Relaxed structures: Fm-3m Co2MnGe(111) on P63/mmc Ru(0001)

3 cells of Co2MnGe(111) on 7 of Ru(0001), with [11-2] along [5-4-10]; the film is strained by +2.9% and +2.9% in the plane and −3.1% along its normal. The learned potential PET-MAD placed the film on the substrate, for up to three pairs of terminations. DFT then relaxed up to 6 Å on each side of the interface, with the rest of the substrate held and the rest of the film rigid, and the same atoms of each slab alone.

The interface (24 Co, 12 Ge, 12 Mn and 42 Ru atoms), relaxed in r2SCAN+rVV10:
90
Lattice="-1.3496 7.0126 0 -5.3983 -4.6751 0 0 0 38.4" pbc="T T F"
Ru -5.397 -3.118 7.082
Ru -4.048 -0.78 7.082
Ru -1.349 -0.78 7.082
Ru -5.397 1.557 7.082
Ru -2.698 1.557 7.082
Ru -4.048 3.895 7.082
Ru -1.349 3.895 7.082
Ru -5.398 -1.558 9.134
Ru -2.699 -1.558 9.134
Ru -4.049 0.779 9.134
Ru -1.349 0.78 9.134
Ru -5.398 3.117 9.134
Ru -2.699 3.117 9.134
Ru -1.349 5.455 9.134
Ru -5.399 -3.118 11.286
Ru -4.049 -0.78 11.286
Ru -1.35 -0.78 11.286
Ru -5.399 1.557 11.286
Ru -2.7 1.557 11.286
Ru -4.049 3.895 11.286
Ru -1.35 3.895 11.286
Ru -5.402 -1.559 13.426
Ru -2.712 -1.555 13.43
Ru -4.051 0.772 13.431
Ru -1.344 0.785 13.43
Ru -5.408 3.119 13.43
Ru -2.696 3.121 13.43
Ru -1.351 5.444 13.43
Ru -1.351 -0.779 15.512
Ru -5.401 1.548 15.534
Ru -2.691 1.563 15.531
Ru -4.059 3.901 15.532
Ru -5.399 -3.098 15.586
Ru -4.067 -0.788 15.586
Ru -1.337 3.886 15.587
Ru -2.662 -1.535 17.605
Ru -1.35 0.737 17.606
Ru -4.008 0.782 17.608
Ru -5.418 3.082 17.609
Ru -2.724 3.15 17.608
Ru -1.389 5.478 17.606
Ru -5.401 -1.557 17.818
Co -5.386 1.231 19.592
Co -2.416 1.735 19.595
Co -4.338 4.057 19.594
Mn -5.356 -3.714 19.888
Mn -3.549 -0.441 19.887
Mn -1.887 4.164 19.883
Co -5.399 -1.555 20.925
Co -1.35 -0.777 20.851
Co -4.05 2.341 21.039
Ge -3.164 -2.256 21.869
Ge -5.911 0.733 21.868
Ge -1.726 1.532 21.869
Co -4.929 -3.903 22.526
Co -3.602 0.025 22.525
Co -2.268 3.887 22.524
Mn -5.401 -1.555 23.375
Mn -1.353 -0.776 23.357
Mn -4.051 2.341 23.434
Co -3.153 -2.327 24.203
Co -5.858 0.779 24.203
Co -1.796 1.558 24.203
Ge -4.95 -3.893 25.027
Ge -3.601 0.003 25.027
Ge -2.251 3.899 25.027
Co -5.4 -1.555 25.82
Co -1.351 -0.776 25.82
Co -4.051 2.34 25.82
Mn -3.151 -2.335 26.613
Mn -5.85 0.782 26.613
Mn -1.801 1.561 26.613
Co -4.95 -3.893 27.405
Co -3.601 0.003 27.405
Co -2.251 3.899 27.405
Ge -5.4 -1.555 28.198
Ge -1.351 -0.776 28.198
Ge -4.051 2.34 28.198
Co -3.151 -2.335 28.99
Co -5.85 0.782 28.99
Co -1.801 1.561 28.99
Mn -4.95 -3.893 29.783
Mn -3.601 0.003 29.783
Mn -2.251 3.899 29.783
Co -5.4 -1.555 30.575
Co -1.351 -0.776 30.575
Co -4.051 2.34 30.575
Ge -3.151 -2.335 31.368
Ge -5.85 0.782 31.368
Ge -1.801 1.561 31.368

The strained slab of Fm-3m Co2MnGe(111) alone (24 Co, 12 Ge and 12 Mn atoms), relaxed in r2SCAN+rVV10:
48
Lattice="-1.3496 7.0126 0 -5.3983 -4.6751 0 0 0 25.6" pbc="T T F"
Co -3.159 -2.35 6.846
Co -5.858 0.767 6.846
Co -1.81 1.546 6.846
Mn -4.959 -3.908 7.597
Mn -3.609 -0.012 7.597
Mn -2.26 3.884 7.597
Co -5.409 -1.57 8.262
Co -1.36 -0.791 8.262
Co -4.059 2.326 8.262
Ge -3.159 -2.349 9.178
Ge -5.858 0.767 9.178
Ge -1.81 1.547 9.178
Co -4.958 -3.908 10.003
Co -3.609 -0.012 10.003
Co -2.259 3.884 10.003
Mn -5.408 -1.57 10.745
Mn -1.359 -0.791 10.745
Mn -4.058 2.326 10.745
Co -3.158 -2.35 11.57
Co -5.857 0.767 11.57
Co -1.808 1.546 11.57
Ge -4.955 -3.909 12.404
Ge -3.605 -0.013 12.404
Ge -2.256 3.883 12.404
Co -5.405 -1.571 13.196
Co -1.356 -0.792 13.196
Co -4.055 2.325 13.196
Mn -3.155 -2.351 13.989
Mn -5.855 0.766 13.989
Mn -1.806 1.545 13.989
Co -4.955 -3.909 14.782
Co -3.605 -0.013 14.782
Co -2.256 3.883 14.782
Ge -5.405 -1.571 15.574
Ge -1.356 -0.792 15.574
Ge -4.055 2.325 15.574
Co -3.155 -2.351 16.367
Co -5.855 0.766 16.367
Co -1.806 1.545 16.367
Mn -4.955 -3.909 17.159
Mn -3.605 -0.013 17.159
Mn -2.256 3.883 17.159
Co -5.405 -1.571 17.952
Co -1.356 -0.792 17.952
Co -4.055 2.325 17.952
Ge -3.155 -2.351 18.745
Ge -5.855 0.766 18.745
Ge -1.806 1.545 18.745

The interface (24 Co, 12 Ge, 12 Mn and 42 Ru atoms), relaxed in r2SCAN+rVV10:
90
Lattice="-1.3496 7.0126 0 -5.3983 -4.6751 0 0 0 38.4" pbc="T T F"
Ru -5.397 -3.118 7.002
Ru -4.048 -0.78 7.002
Ru -1.349 -0.78 7.002
Ru -5.397 1.557 7.002
Ru -2.698 1.557 7.002
Ru -4.048 3.895 7.002
Ru -1.349 3.895 7.002
Ru -5.398 -1.558 9.054
Ru -2.699 -1.558 9.054
Ru -4.049 0.779 9.054
Ru -1.349 0.78 9.054
Ru -5.398 3.117 9.054
Ru -2.699 3.117 9.054
Ru -1.349 5.455 9.054
Ru -5.399 -3.118 11.205
Ru -4.049 -0.78 11.205
Ru -1.35 -0.78 11.205
Ru -5.399 1.557 11.205
Ru -2.7 1.557 11.205
Ru -4.049 3.895 11.205
Ru -1.35 3.895 11.205
Ru -5.394 -1.564 13.357
Ru -2.714 -1.565 13.357
Ru -4.041 0.766 13.354
Ru -1.351 0.795 13.355
Ru -5.402 3.125 13.358
Ru -2.719 3.111 13.356
Ru -1.354 5.452 13.353
Ru -1.38 -0.766 15.428
Ru -5.375 1.573 15.43
Ru -1.351 3.862 15.434
Ru -5.396 -3.119 15.512
Ru -4.056 -0.781 15.515
Ru -2.703 1.556 15.489
Ru -4.051 3.9 15.514
Ru -1.356 5.456 17.366
Ru -2.676 -1.562 17.598
Ru -5.41 -1.534 17.605
Ru -1.335 0.744 17.555
Ru -4.093 0.786 17.562
Ru -5.421 3.094 17.597
Ru -2.678 3.146 17.562
Ge -2.685 1.543 19.515
Ge -4.03 -2.355 19.569
Ge -1.313 5.428 19.662
Co -4.463 -0.041 20.04
Co -0.418 0.776 20.026
Co -3.146 3.882 20.035
Mn -2.217 -0.793 20.946
Mn -4.926 2.311 20.945
Mn -0.886 3.099 20.948
Co -4.027 -2.357 21.845
Co -2.677 1.539 21.82
Co -1.327 5.436 21.893
Ge -4.466 -0.025 22.64
Ge -0.43 0.774 22.638
Ge -3.139 3.871 22.639
Co -2.221 -0.796 23.43
Co -4.93 2.312 23.429
Co -0.884 3.102 23.43
Mn -4.027 -2.357 24.258
Mn -2.678 1.539 24.252
Mn -1.328 5.435 24.274
Co -4.478 -0.019 25.076
Co -0.429 0.76 25.076
Co -3.128 3.877 25.076
Ge -2.228 -0.798 25.869
Ge -4.928 2.319 25.869
Ge -0.879 3.098 25.869
Co -4.028 -2.357 26.662
Co -2.678 1.539 26.662
Co -1.329 5.435 26.662
Mn -4.478 -0.019 27.454
Mn -0.429 0.76 27.454
Mn -3.128 3.877 27.454
Co -2.228 -0.798 28.247
Co -4.928 2.319 28.247
Co -0.879 3.098 28.247
Ge -4.028 -2.357 29.039
Ge -2.678 1.539 29.039
Ge -1.329 5.435 29.039
Co -4.478 -0.019 29.832
Co -0.429 0.76 29.832
Co -3.128 3.877 29.832
Mn -2.228 -0.798 30.625
Mn -4.928 2.319 30.625
Mn -0.879 3.098 30.625
Co -4.028 -2.357 31.417
Co -2.678 1.539 31.417
Co -1.329 5.435 31.417

The strained slab of Fm-3m Co2MnGe(111) alone (24 Co, 12 Ge and 12 Mn atoms), relaxed in r2SCAN+rVV10:
48
Lattice="-1.3496 7.0126 0 -5.3983 -4.6751 0 0 0 25.6" pbc="T T F"
Ge -4.041 -2.35 6.849
Ge -2.691 1.545 6.849
Ge -1.342 5.441 6.849
Co -4.491 -0.013 7.53
Co -0.442 0.766 7.53
Co -3.141 3.883 7.53
Mn -2.241 -0.792 8.257
Mn -4.941 2.325 8.257
Mn -0.892 3.104 8.257
Co -4.039 -2.351 9.202
Co -2.69 1.545 9.202
Co -1.34 5.44 9.202
Ge -4.487 -0.014 9.962
Ge -0.438 0.765 9.962
Ge -3.138 3.882 9.962
Co -2.238 -0.794 10.767
Co -4.937 2.323 10.767
Co -0.888 3.102 10.767
Mn -4.035 -2.353 11.591
Mn -2.686 1.543 11.591
Mn -1.336 5.439 11.591
Co -4.483 -0.016 12.404
Co -0.434 0.763 12.404
Co -3.133 3.88 12.404
Ge -2.234 -0.795 13.196
Ge -4.933 2.322 13.196
Ge -0.884 3.101 13.196
Co -4.033 -2.353 13.989
Co -2.684 1.543 13.989
Co -1.334 5.438 13.989
Mn -4.483 -0.016 14.782
Mn -0.434 0.763 14.782
Mn -3.133 3.88 14.782
Co -2.234 -0.795 15.574
Co -4.933 2.322 15.574
Co -0.884 3.101 15.574
Ge -4.033 -2.353 16.367
Ge -2.684 1.543 16.367
Ge -1.334 5.438 16.367
Co -4.483 -0.016 17.159
Co -0.434 0.763 17.159
Co -3.133 3.88 17.159
Mn -2.234 -0.795 17.952
Mn -4.933 2.322 17.952
Mn -0.884 3.101 17.952
Co -4.033 -2.353 18.745
Co -2.684 1.543 18.745
Co -1.334 5.438 18.745
